Relaxed structures from a DFT study of a free-standing 0.44 nm diameter [001] nanowire of PtSi (Pnma); 6 atoms per repeat

They can include metastable forms, forms that only their symmetry keeps from distorting, and reference structures, such as a clean host or a free molecule. Many lattices were held, and may come from another functional.

A wire (3 Pt and 3 Si atoms), relaxed in r2SCAN:
6
Lattice="5.953 0 0 0 15.4 0 0 -7.7 13.3368" pbc="T F F"
Pt 1.045 4.018 4.644
Si 2.656 4.368 6.127
Si 0.551 2.444 6.248
Pt 4.909 4.204 6.567
Pt 1.43 3.77 8.001
Si 3.629 4.296 8.422
